Relaxed crystal structures

Ba2LuBiO6 (Fm-3m), relaxed in r2SCANh:
{"group": "Fm-3m", "cell": {"a": 8.511}, "sites": [["Ba", "8c", 0.25, 0.25, 0.25], ["Bi", "4a", 0, 0, 0], ["Lu", "4b", 0.5, 0.5, 0.5], ["O", "24e", 0.2444, 0, 0]]}

Ba2GdBiO6 (Fm-3m), relaxed in r2SCAN:
{"group": "Fm-3m", "cell": {"a": 8.666}, "sites": [["Ba", "8c", 0.25, 0.25, 0.25], ["Bi", "4a", 0, 0, 0], ["Gd", "4b", 0.5, 0.5, 0.5], ["O", "24e", 0.2413, 0, 0]]}
